Relaxed structures: P213 CoSi(110) on Pnnm NiSb2(101)

3 cells of CoSi(110) on 2 of NiSb2(101), with [1-10] along [010]; the film is strained by +1.7% and −1.8% in the plane and +0.2% along its normal. The learned potential PET-MAD placed the film on the substrate, for up to three pairs of terminations. DFT then relaxed up to 6 Å on each side of the interface, with the rest of the substrate held and the rest of the film rigid, and the same atoms of each slab alone.

The interface (48 Co, 16 Ni, 32 Sb and 48 Si atoms), relaxed in r2SCAN+rVV10:
144
Lattice="6.2945 0 0 0 12.8928 0 0 0 38.4" pbc="T T F"
Sb 0.939 2.286 7.404
Sb 2.21 5.511 7.412
Sb 0.939 8.732 7.404
Sb 2.21 11.958 7.412
Ni 0.052 0.081 8.197
Ni 3.094 3.307 8.201
Ni 0.052 6.528 8.197
Ni 3.094 9.753 8.201
Sb 4.01 0.977 8.582
Sb 5.434 4.196 8.583
Sb 4.01 7.424 8.582
Sb 5.434 10.643 8.583
Sb 0.903 0.366 10.476
Sb 2.241 3.59 10.478
Sb 0.903 6.813 10.476
Sb 2.241 10.037 10.478
Ni 3.165 1.292 11.066
Ni 6.274 4.512 11.066
Ni 3.165 7.738 11.066
Ni 6.274 10.959 11.066
Sb 5.406 2.211 11.758
Sb 4.033 5.435 11.757
Sb 5.406 8.658 11.758
Sb 4.033 11.882 11.757
Sb 2.292 1.359 13.478
Sb 0.892 4.6 13.48
Sb 2.298 7.831 13.514
Sb 0.88 11.036 13.478
Ni 0.009 2.277 14.112
Ni 3.162 5.498 14.175
Ni 0.003 8.73 14.161
Ni 3.165 11.936 14.151
Sb 4.039 3.186 14.84
Sb 5.42 6.396 14.826
Sb 5.418 12.872 14.829
Sb 4.057 9.641 14.915
Sb 0.96 2.336 16.483
Sb 2.232 11.951 16.521
Sb 0.958 8.678 16.566
Sb 2.347 5.541 16.658
Ni 0.031 6.396 17.239
Ni 0.057 0.096 17.273
Ni 3.079 3.176 17.51
Ni 3.155 9.764 17.488
Sb 5.392 3.996 17.804
Sb 4.004 0.832 17.929
Sb 4.224 7.497 17.998
Sb 5.48 10.8 18.041
Si 1.315 9.618 19.098
Si 0.304 1.235 19.22
Si 0.362 5.619 19.33
Si 3.085 11 19.555
Co 0.955 11.898 19.715
Si 2.784 2.281 19.789
Co 0.818 3.404 19.762
Si 2.765 6.402 19.907
Co 0.927 7.652 19.912
Co 3.268 8.725 20.254
Co 3.365 0.158 20.354
Co 3.375 4.34 20.431
Co 4.995 2.148 20.631
Co 4.933 6.502 20.597
Co 4.987 10.765 20.622
Si 5.51 4.283 21.228
Si 5.497 8.609 21.171
Si 5.539 12.857 21.212
Co 1.164 1.275 21.296
Co 1.141 9.856 21.34
Co 1.151 5.536 21.413
Si 1.82 12.06 21.829
Si 1.818 3.46 21.89
Si 1.839 7.799 21.932
Si 3.402 9.927 22.201
Si 3.409 1.329 22.262
Si 3.406 5.619 22.28
Si 5.947 2.129 22.822
Co 4.058 3.423 22.84
Si 5.927 6.45 22.838
Co 4.05 7.75 22.806
Si 5.94 10.734 22.826
Co 4.048 12.026 22.806
Co 0.24 0.029 23.472
Co 0.231 4.326 23.494
Co 0.232 8.633 23.494
Co 1.812 2.168 23.744
Co 1.811 10.776 23.724
Co 1.806 6.471 23.758
Co 4.302 1.272 24.386
Si 2.397 4.285 24.379
Co 4.301 5.574 24.387
Si 2.399 8.597 24.376
Co 4.295 9.873 24.369
Si 2.399 12.878 24.363
Si 4.966 3.47 24.964
Si 4.966 7.767 24.964
Si 4.966 12.065 24.964
Si 0.229 1.323 25.361
Si 0.229 5.62 25.361
Si 0.229 9.918 25.361
Si 2.797 2.136 25.933
Co 0.906 3.423 25.916
Si 2.797 6.434 25.933
Co 0.906 7.721 25.916
Si 2.797 10.731 25.933
Co 0.906 12.018 25.916
Co 3.388 0.029 26.56
Co 3.388 4.326 26.56
Co 3.388 8.624 26.56
Co 4.958 2.183 26.807
Co 4.958 6.481 26.807
Co 4.958 10.778 26.807
Co 1.133 1.274 27.459
Si 5.565 4.284 27.488
Co 1.133 5.572 27.459
Si 5.565 8.582 27.488
Co 1.133 9.869 27.459
Si 5.565 12.879 27.488
Si 1.79 3.476 28.05
Si 1.79 7.774 28.05
Si 1.79 12.072 28.05
Si 3.387 1.321 28.418
Si 3.387 5.619 28.418
Si 3.387 9.916 28.418
Co 4.067 3.419 28.925
Co 4.067 7.716 28.925
Co 4.067 12.014 28.925
Si 5.989 2.126 29.184
Si 5.989 6.424 29.184
Si 5.989 10.722 29.184
Co 0.221 0.013 29.685
Co 0.221 4.31 29.685
Co 0.221 8.608 29.685
Co 1.882 2.198 29.846
Co 1.882 6.495 29.846
Co 1.882 10.793 29.846
Si 2.381 0.015 30.509
Co 4.279 1.255 30.49
Si 2.381 4.313 30.509
Co 4.279 5.552 30.49
Si 2.381 8.61 30.509
Co 4.279 9.85 30.49
Si 4.839 3.427 31.066
Si 4.839 7.724 31.066
Si 4.839 12.022 31.066

The strained slab of P213 CoSi(110) alone (48 Co and 48 Si atoms), relaxed in r2SCAN+rVV10:
96
Lattice="6.2945 0 0 0 12.8928 0 0 0 25.6" pbc="T T F"
Si 0.359 1.278 6.852
Si 0.359 5.575 6.852
Si 0.359 9.873 6.851
Si 2.835 2.17 7.395
Co 0.929 3.407 7.449
Si 2.835 6.468 7.395
Co 0.929 7.705 7.449
Si 2.835 10.765 7.395
Co 0.929 12.002 7.449
Co 3.317 0.061 8.084
Co 3.317 4.358 8.084
Co 3.317 8.656 8.084
Co 4.99 2.167 8.23
Co 4.99 6.465 8.23
Co 4.99 10.762 8.23
Si 5.502 4.272 8.778
Si 5.502 8.57 8.777
Si 5.502 12.867 8.777
Co 1.134 1.265 9.004
Co 1.134 5.563 9.004
Co 1.134 9.861 9.004
Si 1.821 3.466 9.522
Si 1.821 7.764 9.522
Si 1.821 12.062 9.522
Si 3.411 1.329 9.891
Si 3.411 5.627 9.891
Si 3.411 9.925 9.891
Si 5.935 2.141 10.46
Co 4.064 3.421 10.477
Si 5.935 6.439 10.46
Co 4.064 7.719 10.477
Si 5.935 10.736 10.46
Co 4.064 12.017 10.477
Co 0.245 0.037 11.132
Co 0.245 4.335 11.132
Co 0.245 8.633 11.132
Co 1.811 2.17 11.385
Co 1.811 6.467 11.385
Co 1.811 10.765 11.385
Co 4.296 1.272 12.022
Si 2.401 4.282 12.014
Co 4.296 5.569 12.022
Si 2.401 8.58 12.014
Co 4.296 9.867 12.022
Si 2.401 12.878 12.014
Si 4.97 3.469 12.607
Si 4.97 7.767 12.607
Si 4.97 12.065 12.607
Si 0.232 1.323 13.004
Si 0.232 5.62 13.004
Si 0.232 9.918 13.004
Si 2.801 2.135 13.576
Co 0.909 3.423 13.559
Si 2.801 6.433 13.576
Co 0.909 7.721 13.559
Si 2.801 10.731 13.576
Co 0.909 12.018 13.559
Co 3.392 0.028 14.203
Co 3.392 4.326 14.203
Co 3.392 8.623 14.203
Co 4.962 2.183 14.45
Co 4.962 6.48 14.45
Co 4.962 10.778 14.45
Co 1.136 1.274 15.103
Si 5.568 4.284 15.131
Co 1.136 5.571 15.103
Si 5.568 8.581 15.131
Co 1.136 9.869 15.103
Si 5.568 12.879 15.131
Si 1.794 3.476 15.693
Si 1.794 7.774 15.693
Si 1.794 12.071 15.693
Si 3.39 1.321 16.061
Si 3.39 5.618 16.061
Si 3.39 9.916 16.061
Co 4.07 3.418 16.568
Co 4.07 7.716 16.568
Co 4.07 12.014 16.568
Si 5.992 2.126 16.827
Si 5.992 6.424 16.827
Si 5.992 10.721 16.827
Co 0.224 0.012 17.328
Co 0.224 4.31 17.328
Co 0.224 8.608 17.328
Co 1.885 2.197 17.489
Co 1.885 6.495 17.489
Co 1.885 10.793 17.489
Co 4.282 1.254 18.133
Co 4.282 5.552 18.133
Co 4.282 9.85 18.133
Si 2.385 0.015 18.152
Si 2.385 4.312 18.152
Si 2.385 8.61 18.152
Si 4.842 3.426 18.709
Si 4.842 7.724 18.709
Si 4.842 12.022 18.709
